Relaxed structures: amorphous Ge30As28Si12Se30

A learned potential made each cell by melting and quenching, and DFT then relaxed it at 0 K.

A cell of the glass, with its volume free (28 As, 30 Ge, 30 Se and 12 Si atoms), relaxed in r2SCAN+rVV10:
100
Lattice="13.7669 0 0 0 13.7669 0 0 0 13.7669" pbc="T T T"
As 1.843 0.458 0.023
Si 9.14 0.878 0.081
Si 10.826 11.257 0.067
As 6.784 1.383 0.319
Si 8.843 4.432 0.251
Ge 0.05 5.026 0.467
As 12.235 8.155 0.53
Se 3.246 2.329 0.652
Se 12.931 11.557 0.874
As 6.775 3.731 1.216
As 3.274 5.691 1.499
Ge 12.232 13.751 1.612
As 10.271 5.631 1.724
As 1.122 6.883 1.672
As 13.68 3.082 1.888
Se 9.354 11.391 1.89
Se 3.899 9.478 2.065
Ge 9.768 0.183 2.415
Ge 6.597 9.742 2.481
Si 11.65 4.026 2.804
Se 6.816 7.152 2.763
Ge 4.471 7.269 2.909
Se 3.669 0.151 3.139
Ge 6.068 13.128 3.343
Se 7.273 1.521 3.639
Se 0.071 13.578 3.553
Ge 10.818 10.44 3.81
Se 10.36 2.693 4.1
Se 12.827 5.313 4.326
Ge 10.725 7.133 4.655
Ge 0.724 1.937 4.935
Si 4.002 0.87 5.217
Se 4.104 3.212 5.199
Ge 7.257 4.833 5.205
Se 8.89 9.308 5.242
As 10.252 12.537 5.173
Ge 4.118 7.676 5.283
Si 12.452 13.279 5.39
Se 4.721 9.921 5.615
Ge 7.873 0.967 5.957
Ge 11.438 3.927 6.042
Se 1.92 7.108 5.952
Se 5.715 13.288 6.002
Se 9.375 5.672 6.317
Se 2.098 0.292 6.371
Se 12.145 8.044 6.497
Se 12.656 1.414 6.643
As 5.949 6.717 6.551
Se 13.357 11.539 6.627
Ge 6.582 9.229 7.123
Si 10.344 9.281 7.07
Si 11.087 11.525 7.197
Se 7.149 3.279 7.258
Si 4.869 3.512 7.345
Ge 2.445 6.372 8.145
Se 0.886 4.413 8.168
As 4.811 5.656 8.42
Ge 1.623 1.72 8.533
Se 4.083 1.944 8.748
Ge 10.187 6.138 8.832
Se 3.381 11.289 8.802
As 10.378 13.089 8.819
Se 9.19 8.428 8.876
Ge 13.577 9.941 9.073
Ge 5.459 12.666 9.142
Se 11.523 2.912 9.477
As 1.968 8.214 9.818
Se 8.041 1.216 10.169
As 8.225 5.123 10.237
Se 5.969 8.803 10.181
Ge 13.281 4.42 10.256
Se 12.694 6.759 10.347
Si 3.848 9.714 10.328
Ge 9.431 11.482 10.416
Ge 11.388 9.874 10.59
Ge 6.893 11.118 10.575
Ge 12.168 13.575 10.644
Ge 9.452 3.092 10.822
As 5.268 3.832 11.123
Se 13.501 11.387 11.078
As 2.329 0.862 11.341
Ge 4.619 13.629 11.287
Si 0.963 6.988 11.579
Ge 6.247 1.676 11.72
Ge 3.14 3.055 12.126
Ge 1.213 4.632 12.088
As 10.136 12.969 12.317
As 8.226 6.2 12.446
As 3.228 10.412 12.514
As 10.571 9.145 12.82
Ge 6.042 5.149 13.03
As 6.927 11.571 13.032
As 10.29 2.825 13.101
As 4.006 6.615 13.132
As 4.633 12.287 13.365
As 11.651 5.928 13.491
As 0.826 8.432 13.498
Si 4.62 8.892 13.683
As 13.325 1.532 13.762
As 6.947 9.248 13.76

A cell of the glass, with its volume free (28 As, 30 Ge, 30 Se and 12 Si atoms), relaxed in r2SCAN+rVV10:
100
Lattice="13.6544 0 0 0 13.6544 0 0 0 13.6544" pbc="T T T"
Se 11.218 7.174 0.247
Ge 5.746 10.573 0.163
As 5.135 13.007 0.28
Si 10.116 10.89 0.524
Se 8.899 2.86 0.646
Se 0.636 4.715 0.589
As 12.44 10.485 0.888
Se 1.955 0.844 1.313
Si 12.279 4.046 1.425
As 8.8 9.172 1.468
Se 9.724 12.956 1.508
Ge 4.045 6.729 1.624
Se 6.372 6.335 1.705
Se 5.396 2.262 2.089
Ge 7.199 13.101 2.089
Se 12.535 1.957 2.333
Si 11.771 7.313 2.438
As 6.994 10.546 2.398
Ge 2.667 11.033 2.5
As 0.42 7.986 2.689
Si 3.59 0.996 2.868
As 2.997 4.82 2.873
As 4.068 8.803 3.034
As 11.273 5.167 3.287
As 11.802 11.125 3.294
As 10.319 9.061 3.434
Se 4.382 12.556 3.525
Ge 1.27 6.136 4.071
Ge 6.353 6.147 4.132
Ge 0.162 2.615 4.232
Si 5.958 3.028 4.198
Se 7.912 4.215 4.279
Ge 7.912 0.176 4.372
Ge 6.389 8.767 4.435
Ge 13.397 9.599 4.403
As 2.585 2.169 4.746
As 4.443 4.726 4.885
As 13.043 4.83 4.962
Se 1.727 10.813 5.005
As 9.9 1.404 5.219
Si 3.133 8.906 5.206
Ge 8.784 8.172 5.322
Se 8.621 11.713 5.348
Se 5.965 1.184 5.573
As 13.221 0.908 5.844
As 2.422 6.875 6.119
As 1.956 0.309 6.277
Se 4.966 9.692 6.261
Se 12.446 8.54 6.417
Si 9.811 13.181 6.679
Ge 8.381 2.419 6.999
As 11.99 12.226 7.155
Si 9.169 9.075 7.608
Ge 0.519 7.059 7.652
Ge 12.461 2.084 7.838
As 10.526 3.565 7.88
Ge 11.341 10.044 8.158
Se 7.538 10.606 8.216
Se 6.276 4.536 8.314
Se 8.561 0.235 8.441
Se 0.442 3.773 8.519
Se 1.452 10.836 8.538
Ge 2.536 1.253 8.639
Se 9.102 7.075 8.719
Ge 12.32 5.651 8.816
Se 4.695 13.647 8.853
As 5.209 6.537 9.166
As 12.34 13.619 9.157
Ge 1.079 13.013 9.589
As 1.808 7.352 9.799
Ge 9.708 2.942 10.12
Ge 7.22 3.393 10.223
Ge 7.241 7.526 10.154
Si 0.836 9.451 10.236
Si 6.746 9.848 10.207
Se 4.463 9.864 10.166
Se 12.175 9.267 10.301
Ge 5.72 1.334 10.505
Se 3.262 3.765 10.591
Ge 10.405 0.6 10.909
As 0.049 6.058 10.988
Ge 0.724 3.586 11.155
Ge 4.639 5.633 11.4
Se 10.494 4.829 11.497
Se 9.611 10.845 11.948
Si 7.342 11.142 12.04
Ge 1.117 12.407 12.016
As 4.212 2.22 12.232
As 6.814 13.478 12.195
Se 12.123 1.781 12.37
As 6.582 4.54 12.383
Se 7.611 6.768 12.35
Ge 3.91 9.365 12.459
As 1.493 10.052 12.479
Ge 2.999 0.12 12.889
As 3.208 7 12.906
Ge 9.095 0.732 13.127
Si 10.876 3.472 13.288
Ge 0.105 7.033 13.356
Se 12.833 12.65 13.491

A cell of the glass, with its volume free (28 As, 30 Ge, 30 Se and 12 Si atoms), relaxed in r2SCAN+rVV10:
100
Lattice="13.7745 0 0 0 13.7745 0 0 0 13.7745" pbc="T T T"
Ge 2.319 3.082 0.139
Ge 1.23 8.637 0.157
Se 11.44 11.049 0.208
Si 12.754 12.899 0.155
Ge 13.414 6.604 0.27
Ge 3.225 7.08 0.328
Ge 6.017 12.592 0.463
As 5.886 10.018 0.669
As 13.751 3.627 0.814
Si 12.258 1.845 1.005
As 9.21 8.348 1.157
As 3.931 13.684 1.316
Se 6.99 2.299 1.381
Se 10.408 3.081 1.571
Ge 8.416 5.997 1.703
Ge 11.578 7.851 1.673
Se 8.11 12.534 1.731
Si 7.897 10.261 1.918
Si 12.379 10.096 2.082
As 6.036 6.423 2.192
Se 12.906 0.054 2.261
As 3.447 3.49 2.292
As 0.96 9.971 2.255
Si 5.068 1.696 2.386
As 4.24 9.558 2.397
Ge 3.155 6.01 2.63
Ge 0.713 6.427 2.683
Ge 0.24 4.084 3.309
Si 5.889 8.349 3.617
As 1.901 2.284 3.715
As 4.244 11.607 3.699
Si 10.356 3.387 3.843
As 1.762 11.866 3.81
Ge 9.303 5.623 3.989
Se 11.4 6.928 3.984
Se 7.753 9.602 4.102
Se 11.53 10.925 4.052
Ge 0.788 8.317 4.408
Se 5.402 1.18 4.558
Se 9.198 1.576 4.66
Se 12.386 3.231 4.84
As 6.497 4.336 4.976
Ge 3.493 6.233 5.136
Ge 12.25 8.948 5.185
Ge 3.576 2.422 5.556
Ge 4.008 10.138 5.689
As 5.11 7.944 5.81
As 1.581 10.364 5.769
As 8.002 6.098 6.022
Se 1.361 6.534 6.103
Ge 7.938 2.797 6.274
As 4.562 4.491 6.524
Se 13.319 0.033 6.713
Se 5.608 11.417 6.929
Se 9.728 12.54 6.855
Se 3.268 0.679 7.165
As 9.351 4.468 7.308
Ge 11.873 9.194 7.623
Se 7.069 1.162 7.79
Se 0.976 3.491 7.829
Si 11.45 13.486 8.011
As 12.185 6.832 8.256
Si 13.531 1.62 8.363
Ge 10.09 10.785 8.477
As 13.492 10.891 8.487
As 2.682 8.682 8.655
Si 2.533 2.052 8.804
Se 11.308 1.859 8.873
Ge 5.669 10.841 9.199
Ge 8.039 4.591 9.376
Se 2.294 6.436 9.431
Se 6.59 6.507 9.401
Ge 6.541 2.572 9.613
Ge 8.018 10.341 9.745
Se 4.154 3.204 9.949
As 11.739 11.992 9.861
Si 0.132 6.939 10.026
Si 10.567 6.988 9.976
Se 1.075 0.876 10.119
Ge 0.709 9.328 10.057
Ge 8.32 7.931 10.156
As 4.506 8.979 10.307
As 4.62 12.662 10.493
As 10.18 4.738 10.686
As 7.531 1.613 11.644
Se 13.462 5.37 11.567
Se 11.276 8.444 11.621
Se 8.447 11.516 11.769
Ge 6.608 13.102 11.863
As 3.945 10.724 11.963
Ge 1.518 10.347 12.161
As 2.939 5.092 12.528
Ge 9.137 7.723 12.538
Se 5.409 4.831 12.613
Se 11.771 0.847 12.776
Ge 3.519 1.075 12.858
Se 9.437 5.341 12.894
Se 1.04 12.554 13.017
Ge 5.688 2.43 13.084
As 5.722 7.437 13.71

A cell of the glass, with its volume free (28 As, 30 Ge, 30 Se and 12 Si atoms), relaxed in r2SCAN+rVV10:
100
Lattice="13.7116 0 0 0 13.7116 0 0 0 13.7116" pbc="T T T"
As 13.308 3.359 0.006
As 3.395 6.96 0.048
As 9.319 1.691 0.081
As 2.577 10.359 0.118
As 5.083 10.452 0.128
Ge 10.365 11.747 0.086
As 7.717 6.945 0.219
Se 0.004 7.125 0.534
As 8.24 10.645 0.527
As 6.866 4.652 0.618
Ge 5.492 8.04 0.608
Ge 12.243 10.289 1.002
Ge 4.398 2.292 1.281
Ge 2.144 12.469 1.345
As 10.751 0.105 1.407
Si 8.827 3.615 1.456
Ge 13.414 12.346 1.652
Se 2.334 3.704 1.817
As 9.594 9.127 1.892
Se 10.54 5.072 2.049
Si 3.259 5.754 2.072
Ge 5.775 10.813 2.519
As 8.055 7.35 2.685
As 5.708 8.134 3.059
Ge 3.835 12.276 3.088
Se 4.931 0.609 3.253
As 9.187 13.236 3.288
As 5.251 5.629 3.376
Se 8.205 2.771 3.53
Se 1.956 7.013 3.509
Ge 9.703 10.789 3.736
Se 11.893 2.361 3.995
Ge 13.069 12.402 4.081
Ge 10.086 4.056 4.197
Ge 11.169 0.099 4.674
As 11.889 10.337 4.738
Se 2.844 11.054 4.931
As 1.941 2.525 4.981
Si 3.557 6.174 4.953
Se 7.958 10.307 5.364
Se 13.226 5.418 5.708
Se 10.411 7.529 5.783
Ge 1.096 12.42 5.808
Se 5.702 2.093 5.917
Ge 13.394 3.002 5.89
As 7.173 5.168 6.032
As 3.095 4.259 6.347
Ge 9.563 5.404 6.326
As 4.247 7.945 6.394
Ge 2.116 0.76 6.69
Se 0.337 8.91 6.69
Si 8.999 8.972 6.908
Si 11.634 11.262 6.901
Ge 4.53 0.308 7.016
Ge 5.398 11.624 6.964
Se 10.838 13.469 7.031
Si 1.27 5.487 7.174
Si 6.021 6.694 7.495
Ge 6.449 3.439 7.722
Ge 2.122 7.699 7.735
As 0.182 11.094 7.722
Ge 12.816 2.488 8.42
Se 10.391 10.046 8.393
Se 3.397 11.198 8.391
Se 10.403 4.619 8.465
Se 7.508 8.195 8.486
As 0.838 0.696 8.846
Se 7.183 12.189 8.849
As 5.037 5.071 8.97
As 12.111 6.196 9.035
Se 8.041 2.201 9.063
As 0.409 4.595 9.234
Se 4.498 1.043 9.304
Si 6.637 0.511 9.782
As 1.928 2.368 10.134
Ge 2.058 7.986 10.183
Se 11.143 1.654 10.379
Ge 12.157 13.052 10.432
Si 4.1 10.726 10.477
Se 4.358 8.46 10.685
As 0.522 9.787 10.871
As 6.301 5.717 10.989
Ge 1.795 5.702 11.073
Ge 6.337 11.429 11.217
Si 11.732 6.096 11.398
Se 9.89 12.136 11.5
As 2.167 11.455 11.664
Ge 8.403 9.942 11.768
Se 11.155 8.239 11.897
Se 6.592 0.021 12.012
Se 9.965 4.794 12.031
Ge 6.898 3.467 12.059
Ge 4.117 5.301 12.073
Se 4.366 2.979 12.216
Ge 0.931 1.701 12.384
Ge 11.169 2.757 12.543
Si 13.663 5.492 12.637
Se 13.245 13.481 12.636
Si 13.142 8.941 12.891
Se 2.858 0.615 13.658

A cell of the glass, with its volume free (28 As, 30 Ge, 30 Se and 12 Si atoms), relaxed in r2SCAN+rVV10:
100
Lattice="13.658 0 0 0 13.658 0 0 0 13.658" pbc="T T T"
As 6.436 5.484 0.245
Ge 6.833 8.104 0.321
Si 5.08 12.976 0.258
Se 7.28 12.335 0.404
Ge 8.344 2.133 0.605
Se 10.563 10.552 0.875
Ge 9.784 6.334 0.972
Ge 10.335 0.666 1.052
As 0.63 11.485 1.182
Se 0.379 1.495 1.497
Ge 4.817 1.98 1.473
Ge 11.862 2.546 1.454
As 8.319 4.458 1.495
Ge 0.016 9.083 1.684
Se 3.77 13.535 2.048
Se 8.529 8.021 2.077
Ge 1.199 5.077 2.22
As 4.276 7.783 2.246
Si 5.206 5.601 2.318
Se 11.781 6.333 2.344
As 3.512 3.919 2.375
Ge 9.754 12.253 2.533
As 6.97 1.438 2.577
Ge 1.766 7.484 2.652
Si 11.757 4.214 3.227
Se 12.057 12.451 3.742
Ge 12.609 10.008 3.847
Se 3.471 10.597 3.988
As 0.214 3.792 4.134
As 6.602 5.406 4.238
Ge 5.942 11.551 4.435
Si 4.447 8.572 4.461
As 6.985 2.917 4.579
As 3.166 3.455 4.813
Se 10.12 4.003 4.762
Se 1.892 13.453 4.845
Se 10.63 9.15 4.943
Ge 1.08 7.43 5.075
As 4.874 1.756 5.218
Se 6.586 9.037 5.18
Ge 4.554 5.313 5.609
Se 8.813 13.301 5.642
As 0.462 9.729 5.835
Si 11.064 13.069 5.799
As 12.137 1.49 5.954
Ge 0.012 5.37 6.028
As 3.304 7.372 6.147
Ge 2.759 11.574 6.304
Si 0.57 0.514 6.517
Ge 11.21 5.268 6.608
Si 11.94 9.605 6.797
Se 5.425 12.192 6.775
Ge 8.65 1.854 6.915
Ge 9.559 7.169 7.163
Si 5.032 2.384 7.506
As 1.793 4.35 7.469
Ge 5.784 9.835 7.567
Se 5.496 4.645 7.731
As 11.567 11.782 7.728
Si 1.406 2.089 8.042
As 0.248 12.452 8.168
Si 11.721 1.798 8.298
Se 6.772 1.33 8.418
Se 11.447 8.175 8.456
Se 8.036 9.909 8.593
Se 11.351 3.997 8.689
Se 3.438 1.403 8.846
Ge 3.975 7.98 8.858
Se 8.647 6.014 9.21
Se 2.465 9.883 9.288
Se 9.851 1.055 9.425
As 13.526 0.947 9.543
Ge 2.474 5.828 9.475
Ge 7.639 7.991 9.959
Se 0.154 6.21 10.054
Se 5.762 12.381 10.553
Ge 10.073 12.5 10.597
As 5.406 7.854 10.921
Ge 5.749 5.206 11.212
Se 3.406 4.513 11.301
As 13.432 2.989 11.415
Ge 1.434 9.744 11.427
As 12.584 9.896 11.492
Ge 7.736 13.206 11.718
Ge 6.139 10.321 11.879
Se 1.942 13.482 11.918
As 7.159 1.968 12.079
Se 8.76 8.597 12.1
As 10.349 6.771 12.228
Ge 0.466 6.61 12.345
As 11.534 13.495 12.647
As 4.857 1.404 12.711
Se 2.39 7.952 12.701
Ge 0.059 1.041 12.826
Si 2.018 11.456 12.949
As 11.968 4.053 13.118
As 12.327 8.085 13.141
Si 12.349 11.406 13.412
As 0.697 4.451 13.453
Se 4.2 10.838 13.578

A cell of the glass, with its volume free (28 As, 30 Ge, 30 Se and 12 Si atoms), relaxed in r2SCAN+rVV10:
100
Lattice="13.6723 0 0 0 13.6723 0 0 0 13.6723" pbc="T T T"
As 9.002 10.57 0.008
Se 8.943 6.3 0.298
Se 11.37 3.98 0.451
Se 1.642 11.444 0.623
Si 11.216 10.141 0.793
Ge 3.171 2.803 0.889
Se 12.131 8.054 1.04
As 4.042 0.454 1.066
Se 1.821 6.358 1.274
As 6.423 0.373 1.377
Ge 13.317 2.931 1.362
Ge 6.759 7.019 1.549
Ge 6.075 11.618 1.547
Se 6.071 4.632 1.648
Ge 3.012 9.431 1.651
As 7.958 10.223 2.19
Ge 9.264 1.876 2.308
Ge 0.769 4.711 2.606
As 11.629 11.488 2.741
Ge 2.472 12.759 2.677
Ge 9.008 6.469 2.846
As 11.856 1.88 3.075
Ge 11.301 7.441 3.217
Se 4.341 11.096 3.183
As 2.937 3.591 3.299
Se 1.18 9.314 3.409
Si 9.331 11.772 3.431
Si 4.947 5.019 3.634
As 9.033 4.137 3.691
As 4.567 7.348 3.826
As 6.453 0.077 3.891
Ge 12.925 5.745 4.214
As 8.86 0.288 4.263
Ge 11.325 9.645 4.397
Se 13.29 0.615 4.532
Ge 11.335 3.819 4.533
Ge 2.343 7.813 4.778
As 3.218 1.726 4.88
Ge 6.676 4.229 5.14
Ge 5.699 1.892 5.336
Se 9.227 10.423 5.31
Se 0.964 6.142 5.876
Ge 5.664 8.127 6.031
Se 9.765 7.065 6.137
Se 1.618 12.068 6.13
As 12.926 9.113 6.201
Si 12.358 0.993 6.596
Se 10.909 2.771 6.646
As 5.437 11.765 6.553
As 3.251 3.249 6.794
Se 3.329 8.668 6.926
As 6.238 5.741 7.171
Si 3.309 11.036 7.274
Ge 13.361 11.243 7.344
As 11.266 12.622 7.277
As 6.01 0.363 7.617
Si 11.255 8.136 7.607
As 0.961 3.5 7.792
Si 8.327 6.683 7.871
As 0.509 1.131 8.076
As 3.787 1.232 8.224
Ge 5.756 10.3 8.666
As 11.874 6.126 8.779
As 7.94 8.888 8.827
Se 7.552 2.764 9.058
As 10.254 9.744 9.059
Se 2.487 6.17 9.33
Ge 5.968 4.677 9.45
Se 9.556 5.562 9.438
Se 0.458 10.292 9.4
As 10.622 13.568 9.46
Si 2.638 10.996 9.56
Si 12.648 1.076 9.84
Ge 4.144 3.063 9.801
Ge 5.762 12.617 9.756
Si 1.938 4.021 9.953
As 3.372 13.067 10.582
Se 11.846 3.042 10.745
Se 3.652 9.305 10.674
Se 12.582 6.985 10.88
Si 7.217 1.837 11.104
Se 7.171 8.122 11.194
Ge 11.023 8.768 11.203
Se 7.501 13.273 11.349
Se 0.135 13.448 11.283
Ge 2.135 7.447 11.402
Ge 11.634 12.533 11.536
Ge 6.559 5.652 11.807
Se 5.131 2.389 11.908
Ge 0.685 4.171 12.084
As 12.443 10.401 12.432
Si 10.649 2.381 12.621
Se 8.451 3.034 12.647
Se 4.411 6.702 12.662
Ge 9.076 8.336 12.663
Ge 3.531 12.347 12.96
Ge 2.862 4.941 13.24
Se 5.282 10.713 13.181
Se 10.734 0.223 13.382
As 1.125 1.926 13.426
